Relaxed surfaces of CoZnGaIn (P42nm)

Miller indices refer to the conventional cell with roughly a = 6.5 Å, c = 6.7 Å. A slab's termination, or an adsorbate's site, needn't be the most stable one. Unless it was free, the lattice is the bulk crystal's, which may come from another functional.

A (101) slab (12 Co, 12 Ga, 12 In and 12 Zn atoms), relaxed in r2SCAN with the first 16 atoms held:
48
Lattice="6.4035 0 0 0 9.2144 0 0 0 26.9991" pbc="T T F"
In 2.135 2.908 11.775
In 1.067 7.515 11.775
Zn 3.202 0.256 12.181
Zn 0 4.863 12.181
Ga 5.371 2.293 12.714
Ga 4.234 6.9 12.714
Co 0.957 3.358 13.849
Co 2.245 7.965 13.849
Ga 1.033 0.858 14.199
Ga 2.169 5.465 14.199
Zn 3.202 2.638 14.484
Zn 0 7.246 14.484
In 5.337 4.547 14.845
In 4.268 9.154 14.845
Co 5.447 2.028 15.225
Co 4.158 6.636 15.225
In 1.372 2.366 6.855
In 1.83 6.973 6.855
Zn 6.21 0.234 7.605
Zn 3.396 4.842 7.605
Ga 4.288 1.994 8.275
Ga 5.317 6.601 8.275
Co 2.271 3.199 9.102
Co 0.931 7.806 9.102
Ga 2.166 0.677 9.521
Ga 1.036 5.284 9.521
Zn 0.021 2.552 9.767
Zn 3.181 7.16 9.767
In 4.235 4.417 10.309
In 5.37 9.024 10.309
Co 4.153 1.902 10.685
Co 5.452 6.509 10.685
In 1.053 3.152 16.439
In 2.149 7.76 16.439
Zn 0.017 0.486 16.882
Zn 3.185 5.093 16.882
Ga 4.274 2.491 17.174
Ga 5.332 7.098 17.174
Co 2.3 3.549 18.546
Co 0.902 8.156 18.546
Ga 2.13 0.984 18.961
Ga 1.072 5.591 18.961
Zn 0.018 3.028 19.3
Zn 3.184 7.635 19.3
Co 4.031 2.446 19.405
Co 5.575 7.053 19.405
In 5.412 0.379 19.809
In 4.194 4.986 19.809

A (111) slab (12 Co, 12 Ga, 12 In and 12 Zn atoms), relaxed in r2SCAN with the first 16 atoms held:
48
Lattice="9.0559 0 0 4.528 8.0251 0 0 0 24.8916" pbc="T T F"
Ga 9.056 2.633 10.908
Zn 6.792 4.307 11.079
Zn 11.32 4.307 11.079
In 4.528 6.074 11.371
In 3.02 1.635 11.995
In 6.036 1.635 11.995
Co 9.056 7.619 12.239
In 9.056 5.221 12.619
Zn 6.792 7.042 12.948
Zn 11.32 7.042 12.948
Co 7.703 3.093 12.991
Co 10.409 3.093 12.991
Ga 9.056 0.985 13.32
Co 4.528 6.591 13.743
Ga 3.068 4.544 13.983
Ga 5.988 4.544 13.983
Ga 4.528 5.557 7.231
Zn 6.797 6.874 7.418
Zn 11.315 6.874 7.418
In 4.528 0.17 7.5
In 7.503 4.087 8.234
In 10.609 4.087 8.234
Co 9.056 2.252 8.669
Zn 2.326 1.46 8.912
Zn 6.73 1.46 8.912
In 4.528 7.869 8.937
Co 3.174 5.617 9.273
Co 5.882 5.617 9.273
Ga 4.528 3.482 9.516
Co 4.528 1.075 9.938
Ga 7.604 7.081 10.237
Ga 10.508 7.081 10.237
Ga 4.528 0.051 14.535
Zn 2.372 1.805 14.77
Zn 6.684 1.805 14.77
In 9.056 3.53 15.103
Co 4.528 5.055 15.786
In 6.032 7.128 15.933
In 12.08 7.128 15.933
Co 3.386 0.568 16.579
Co 5.67 0.568 16.579
In 4.528 2.839 16.888
Zn 6.771 4.604 16.9
Zn 11.341 4.604 16.9
Ga 9.056 6.355 17.2
Ga 1.592 1.968 17.375
Ga 7.464 1.968 17.375
Co 9.056 3.787 17.483

A (100) slab (16 Co, 16 Ga, 16 In and 16 Zn atoms), relaxed in r2SCAN:
64
Lattice="6.6257 0 0 0 12.807 0 0 0 27.147" pbc="T T F"
Zn 1.621 1.874 6.734
Zn 3.05 12.782 7.227
In 1.492 4.486 8.007
In 1.556 10.524 8.061
Co 0.004 2.534 8.299
Co 6.575 8.758 8.307
Ga 4.896 10.37 8.42
Ga 4.837 4.092 8.48
In 4.756 7.297 9.019
In 4.851 1.07 9.12
Ga 1.664 7.365 9.241
Ga 1.606 1.05 9.417
Co 3.237 11.807 9.37
Co 3.169 5.423 9.512
Zn 3.083 3.163 10.362
Zn 0.131 3.412 10.439
Zn 3.158 9.536 10.401
Zn 6.589 9.539 10.458
Co 3.288 0.921 11.258
Co 3.289 7.336 11.322
In 4.876 11.755 11.349
In 4.847 5.349 11.429
Ga 1.716 11.764 11.398
Ga 1.697 5.441 11.488
In 1.555 2.092 12.538
Ga 5.036 2.185 12.462
Ga 5.021 8.563 12.523
In 1.538 8.489 12.558
Co 6.583 10.546 12.619
Co 6.582 4.164 12.683
Zn 3.299 12.785 13.538
Zn 6.463 12.804 13.536
Zn 3.299 6.425 13.609
Zn 6.463 6.406 13.611
Co 6.582 2.239 14.464
Co 6.583 8.664 14.528
In 1.555 4.311 14.609
Ga 5.021 10.648 14.624
In 1.538 10.721 14.589
Ga 5.036 4.219 14.685
Ga 1.697 0.963 15.659
In 4.847 1.054 15.718
Ga 1.716 7.446 15.749
In 4.876 7.456 15.798
Co 3.289 11.875 15.825
Co 3.288 5.482 15.889
Zn 0.131 2.992 16.708
Zn 3.158 9.675 16.746
Zn 6.589 9.671 16.689
Zn 3.083 3.241 16.785
Co 3.169 0.981 17.635
Ga 1.606 5.353 17.73
Co 3.237 7.403 17.777
Ga 1.664 11.846 17.906
In 4.851 5.333 18.027
In 4.756 11.913 18.128
Ga 4.837 2.311 18.667
Ga 4.896 8.841 18.727
Co 0.004 3.869 18.848
Co 6.575 10.453 18.84
In 1.492 1.918 19.14
In 1.556 8.686 19.086
Zn 3.05 6.429 19.92
Zn 1.621 4.53 20.413

A (212) slab (20 Co, 20 Ga, 20 In and 20 Zn atoms), relaxed in r2SCAN with the first 25 atoms held:
80
Lattice="9.2144 0 0 -4.4501 13.6096 0 0 0 25.1724" pbc="T T F"
Co -1.249 13.6 10.582
Co 6.479 3.469 10.793
In 2.908 6.976 10.759
Ga 0.701 0.18 10.886
Zn 0.256 6.11 11.503
Zn 2.638 12.914 11.503
In -0.06 12.033 12.204
Co 3.358 8.787 12.313
Ga 6.9 5.318 12.354
Co -2.579 12.265 12.524
In 7.515 1.955 12.564
Zn 4.863 3.097 12.586
Zn -1.969 9.902 12.586
In 4.547 11.028 12.566
Ga 2.293 4.249 12.738
Co -1.249 7.574 12.748
Ga 0.858 8.834 12.668
In 2.908 0.95 12.926
Co 2.028 11.053 12.96
Ga 5.465 7.764 13.052
Zn 0.256 0.084 13.669
Zn 2.638 6.889 13.669
In -0.06 6.007 14.37
Co 3.358 2.761 14.479
Ga 2.45 12.902 14.52
Zn -2.379 11.358 7.432
In 4.255 10.319 7.735
In -0.262 9.521 7.845
Zn 2.322 8.304 8.015
Ga 0.39 6.384 8.144
Ga 4.955 7.147 8.129
Co -1.792 7.394 8.059
In 2.379 0.252 8.157
Ga 1.695 3.935 8.196
Zn 0.22 1.813 8.256
Co 1.887 10.644 8.401
Co 2.792 6.012 8.465
Ga 7.102 2.765 8.576
Co -2.809 9.383 8.638
In 2.848 12.919 8.594
Zn 7.074 5.271 9.009
Zn 0.137 12.117 9.167
In 4.438 4.479 9.807
Co 7.854 1.152 10.145
Ga -2.403 11.313 10.221
Ga 5.309 1.245 10.439
Zn 2.561 2.308 10.382
In -1.664 7.996 10.411
Zn 4.794 9.125 10.387
Co 1.936 4.677 10.461
In -0.173 3.483 10.599
Ga 2.238 10.26 10.629
Zn 7.198 3.802 14.623
Co 6.594 6.28 14.633
In 3.111 9.561 14.744
Ga -2.181 11.777 14.738
Ga 0.912 2.709 14.821
Zn 0.48 10.83 14.775
Co 8.004 1.55 14.925
In 4.533 4.971 14.878
Ga 5.424 1.73 15.121
Co 2.029 4.995 15.224
In -1.482 8.52 15.204
Zn 2.646 0.777 15.956
Zn 5.128 7.688 16.141
Ga 2.539 6.921 16.485
Co -1.068 10.506 16.539
Co 6.587 0.287 16.674
Ga 7.281 5.528 16.668
In 4.732 13.569 16.713
Zn 0.438 4.473 16.932
Co -2.384 12.212 16.942
In 3.024 3.386 17.127
Co 3.321 9.063 17.093
Ga 0.973 9.47 17.121
Ga 5.399 10.319 17.174
Zn 2.837 11.522 17.196
In 7.649 2.582 17.34
In 0.135 12.586 17.405
Zn 4.995 1.751 17.785

A (001) slab (16 Co, 16 Ga, 16 In and 16 Zn atoms), relaxed in r2SCAN with the first 24 atoms held:
64
Lattice="6.4035 0 0 0 12.807 0 0 0 27.5913" pbc="T T F"
Zn 3.202 0 12.172
Co 0.957 0.957 12.248
Zn 0 3.202 12.172
Co 5.447 5.447 12.248
Zn 3.202 6.404 12.172
Co 0.957 7.36 12.248
Zn 0 9.605 12.172
Co 5.447 11.85 12.248
In 5.337 1.067 13.796
In 1.067 5.337 13.796
In 5.337 7.47 13.796
In 1.067 11.74 13.796
Ga 2.169 2.169 14.007
Ga 4.234 4.234 14.007
Ga 2.169 8.573 14.007
Ga 4.234 10.638 14.007
Zn 3.202 0 15.485
Zn 0 3.202 15.485
Zn 3.202 6.404 15.485
Zn 0 9.605 15.485
Co 4.158 2.245 15.561
Co 2.245 4.158 15.561
Co 4.158 8.649 15.561
Co 2.245 10.562 15.561
Ga 2.135 2.244 7.624
Ga 4.158 4.267 7.624
Ga 2.135 8.648 7.624
Ga 4.158 10.671 7.624
In 5.937 0.465 7.693
In 5.937 6.868 7.693
Zn 3.016 0.018 8.503
Zn 6.384 3.386 8.502
Zn 3.016 6.422 8.503
Zn 6.384 9.79 8.502
Co 4.246 2.157 8.88
Co 4.246 8.56 8.88
Co 2.188 4.214 8.97
Co 2.188 10.618 8.97
In 2.15 2.13 10.479
In 4.273 4.253 10.479
In 2.15 8.534 10.479
In 4.273 10.656 10.479
Ga 1.001 5.402 10.64
Ga 1.001 11.805 10.64
Ga 5.366 1.038 10.715
Ga 5.366 7.441 10.715
In 2.17 2.17 17.227
In 4.234 4.234 17.227
In 2.17 8.574 17.227
In 4.234 10.637 17.227
Ga 5.255 1.148 17.284
Ga 1.149 5.254 17.287
Ga 5.255 7.551 17.284
Ga 1.149 11.657 17.287
Co 0.771 0.772 18.672
Co 5.632 5.632 18.672
Co 0.771 7.175 18.672
Co 5.632 12.036 18.672
Zn 3.202 0.001 18.877
Zn 6.402 3.201 18.877
Zn 3.202 6.405 18.877
Zn 6.402 9.605 18.877
In 6.39 0.014 20.933
In 6.39 6.418 20.933

A (310) slab (24 Co, 24 Ga, 24 In and 24 Zn atoms), relaxed in r2SCAN with the first 42 atoms held:
96
Lattice="6.6257 0 0 0 20.2497 0 0 0 27.8414" pbc="T T F"
Ga 1.754 7.447 11.177
In 4.856 7.425 11.22
In 1.543 10.801 11.221
Ga 5.067 10.844 11.243
Co 3.309 0.815 11.291
Co 3.309 3.235 12.501
Ga 5.067 13.456 12.549
In 1.543 13.499 12.57
Ga 1.754 16.853 12.615
In 4.856 16.874 12.571
Co 6.622 6.68 12.711
Zn 3.232 9.112 12.908
Zn 6.545 9.112 12.908
Zn 3.232 19.237 12.908
Zn 6.545 19.237 12.908
Co 6.622 11.545 13.106
Ga 1.754 1.372 13.202
In 4.856 1.35 13.245
In 1.543 4.726 13.246
Ga 5.067 4.769 13.268
Co 3.309 14.99 13.316
Co 3.309 17.41 14.526
In 1.543 7.424 14.595
Ga 5.067 7.381 14.574
Ga 1.754 10.778 14.64
In 4.856 10.799 14.596
Co 6.622 0.605 14.736
Zn 3.232 3.037 14.933
Zn 6.545 3.037 14.933
Zn 3.232 13.162 14.933
Zn 6.545 13.162 14.933
Co 6.622 5.47 15.131
Ga 1.754 15.547 15.227
Co 3.309 8.915 15.341
In 4.856 15.525 15.27
In 1.543 18.901 15.271
Ga 5.067 18.944 15.293
In 1.543 1.349 16.62
Ga 5.067 1.306 16.599
In 4.856 4.725 16.621
Co 3.309 11.335 16.551
Ga 1.754 4.703 16.665
Zn 2.034 2.244 8.089
In 3.899 0.25 8.287
In 1.687 5.364 8.259
Zn 6.475 1.139 8.617
Co 3.124 15.319 8.641
Ga 5.064 5.323 8.732
Ga 1.77 8.712 8.786
Zn 5.018 8.677 8.773
In 1.281 16.982 8.905
Co 6.047 18.975 8.866
Zn 6.559 10.765 9.006
Co 0.181 3.556 9.076
In 4.795 13.562 9.058
Ga 4.761 16.97 9.122
Ga 1.511 13.765 9.231
Co 3.323 6.933 9.276
In 4.844 2.701 10.393
In 1.463 19.686 10.356
Co 3.351 9.288 10.521
Co 6.536 12.731 10.608
Ga 1.748 2.687 10.684
Ga 4.921 19.438 10.809
Zn 0.109 5.123 10.862
Zn 3.199 5.056 10.88
Zn 3.206 15.252 10.934
Zn 6.502 15.255 10.884
Co 6.614 17.663 11.061
Co 6.614 14.737 16.781
Zn 3.206 17.148 16.907
Zn 0.109 7.027 16.98
Zn 3.199 7.094 16.961
Ga 4.921 12.961 17.032
Zn 6.502 17.145 16.957
Ga 1.748 9.463 17.157
Co 6.536 19.668 17.233
Co 3.351 2.862 17.32
In 4.844 9.449 17.448
In 1.463 12.714 17.485
Co 3.323 5.217 18.566
Ga 1.511 18.634 18.61
Ga 4.761 15.43 18.72
Zn 6.559 1.385 18.835
Co 0.181 8.594 18.765
In 4.795 18.838 18.784
In 1.281 15.418 18.936
Co 6.047 13.425 18.976
Ga 1.77 3.438 19.055
Zn 5.018 3.473 19.068
Ga 5.064 6.827 19.11
Zn 6.475 11.011 19.224
Co 3.124 17.081 19.2
In 1.687 6.786 19.582
In 3.899 11.9 19.554
Zn 2.034 9.905 19.753

A (211) slab (16 Co, 16 Ga, 16 In and 16 Zn atoms), relaxed in r2SCAN with the first 25 atoms held:
64
Lattice="9.2144 0 0 -0.3141 11.2165 0 0 0 24.6485" pbc="T T F"
Ga 6.429 10.111 10.363
In 4.076 7.732 10.674
Co 1.557 7.357 10.801
Zn -0.058 5.53 10.907
Zn -0.215 11.138 10.907
Co 7.651 3.614 11.073
Ga 5.151 3.284 11.211
In 2.751 0.864 11.55
In 8.683 8.342 11.552
Co 6.165 8.093 11.859
Ga 6.586 5.682 12.059
Zn 2.324 3.639 12.221
Zn 2.167 9.248 12.221
In 7.358 1.474 12.427
Co 7.494 10.315 12.644
Ga 4.994 10.071 12.906
Ga 1.979 6.331 12.992
In 8.84 3.952 13.303
Co 6.322 3.577 13.43
Zn 4.706 1.749 13.535
Zn 4.549 7.357 13.535
Co 2.887 11.05 13.702
Ga 0.387 10.72 13.84
In 4.233 4.562 14.18
In 7.201 8.3 14.179
In 9.06 4.665 7.146
In 7.058 8.981 7.31
Co 7.463 6.538 7.678
Ga 5.035 6.814 7.775
In 8.838 0.428 7.997
Ga 1.697 2.815 8.063
Zn 4.303 9.496 8.136
Co 6.122 11.078 8.334
Co 2.844 7.601 8.52
Ga 0.355 7.2 8.656
In 4.274 1.03 8.754
Zn 7.006 4.699 9.094
Ga 1.775 9.659 9.237
Co 1.686 0.794 9.284
Zn 6.881 2.007 9.39
In 2.72 5.237 9.508
Zn 6.821 7.239 9.784
Co 3.02 2.878 10.096
Ga 0.442 2.671 10.374
Ga 2.153 1.956 14.534
Co 1.721 4.353 14.463
Zn 6.957 11.095 14.798
In 2.7 8.977 15.169
Zn 7.033 5.177 15.262
Co 3.069 6.502 15.332
Ga 0.291 6.108 15.443
Ga 6.617 2.437 15.475
Co 1.51 11.193 15.873
Zn 0.119 3.376 16.109
In 4.35 0.319 16.165
Ga 5.238 6.887 16.214
Co 7.569 7.335 16.361
Zn 0.098 9.144 16.429
Co 6.672 0.592 16.904
In 2.663 4.575 17.038
Zn 1.683 7.29 17.141
Ga 6.734 9.474 17.065
In 9.08 0.639 17.221
Zn 2.286 1.965 17.233

A (112) slab (16 Co, 16 Ga, 16 In and 16 Zn atoms), relaxed in r2SCAN with the first 27 atoms held:
64
Lattice="9.0559 0 0 0 11.2209 0 0 0 24.6765" pbc="T T F"
In 3.02 8.736 10.734
In 6.036 8.736 10.734
Zn 2.264 0.339 10.761
Zn 6.792 0.339 10.761
Zn 2.264 5.95 10.761
Zn 6.792 5.95 10.761
Ga 1.46 3.25 10.905
Ga 7.596 3.25 10.905
Co 0 5.26 11.36
In 4.528 1.908 11.625
Ga 0 7.682 11.767
Co 1.353 9.778 12.159
Co 7.703 9.778 12.159
In 0 0.688 12.517
Ga 4.528 6.385 12.716
Co 0 3.076 12.958
Zn 2.264 2.296 13.434
Zn 6.792 2.296 13.434
In 1.508 5.082 13.408
In 7.547 5.082 13.408
Zn 2.264 7.906 13.434
Zn 6.792 7.906 13.434
Ga 3.068 10.817 13.578
Ga 5.988 10.817 13.578
Co 4.528 1.605 14.034
In 0 9.475 14.299
Ga 4.528 4.028 14.441
Ga 4.528 2.882 7.627
In 0 8.012 7.625
Zn 2.352 9.612 7.938
Zn 6.704 9.612 7.938
Co 0 10.424 7.868
In 1.527 1.149 7.973
In 7.529 1.149 7.973
Zn 2.35 4.206 8.159
Zn 6.706 4.206 8.159
Ga 3.174 6.855 8.304
Ga 5.882 6.855 8.304
In 0 5.398 8.72
Co 4.528 8.856 8.661
Ga 4.528 0.112 8.92
Co 3.146 2.226 9.486
Co 5.91 2.226 9.486
In 4.528 4.347 10.102
Ga 0 10.025 10.125
Co 4.528 6.744 10.411
Co 3.205 6.088 14.885
Co 5.851 6.088 14.885
Ga 0 2.803 15.23
Co 4.528 10.66 15.433
In 4.528 8.192 15.543
Ga 1.532 7.249 16.078
Ga 7.524 7.249 16.078
In 3.042 1.378 16.207
In 6.014 1.378 16.207
Zn 2.096 4.328 16.264
Zn 6.96 4.328 16.264
Zn 2.305 9.86 16.303
Zn 6.751 9.86 16.303
Co 0 8.959 16.644
Ga 0 0.143 17.115
Co 1.081 2.373 17.209
Co 7.975 2.373 17.209
In 4.528 5.306 17.172
